Relaxed crystal structures

SnO (Pnma), relaxed in optB86b-vdW:
{"group": "Pnma", "cell": {"a": 11.811, "b": 3.369, "c": 3.817}, "sites": [["Sn", "4c", 0.1363, 0.25, 0.2843], ["O", "4c", 0.3073, 0.25, 1.0984]]}

InSnSBr (Pmn21), relaxed in optB86b-vdW:
{"group": "Pmn2_1", "cell": {"a": 4.13, "b": 11.951, "c": 4.517}, "sites": [["Sn", "2a", 0, 0.8814, 0.11], ["S", "2a", 0, 0.0972, -0.0037], ["In", "2a", 0, 0.3359, 0.3971], ["Br", "2a", 0, 0.5994, 0.4351]]}

Sn2NBr (C2/c), relaxed in optB86b-vdW:
{"group": "C2/c", "cell": {"a": 7.008, "b": 10.397, "c": 5.986, "beta": 116.18}, "sites": [["Br", "4e", 0, 0.3758, 0.25], ["N", "4e", 0, 0.9974, 0.25], ["Sn", "8f", 0.1949, 0.1022, 0.1046]]}

SnS (Fm-3m), relaxed in optB86b-vdW:
{"group": "Fm-3m", "cell": {"a": 5.806}, "sites": [["Sn", "4a", 0, 0, 0], ["S", "4b", 0.5, 0.5, 0.5]]}

SnGeS2 (Pmn21), relaxed in optB86b-vdW:
{"group": "Pmn2_1", "cell": {"a": 3.842, "b": 10.843, "c": 4.323}, "sites": [["Sn", "2a", 0, 0.8614, 0.12], ["S", "2a", 0, 0.1044, 0.0364], ["Ge", "2a", 0, 0.3777, 0.376], ["S", "2a", 0, 0.5971, 0.5111]]}
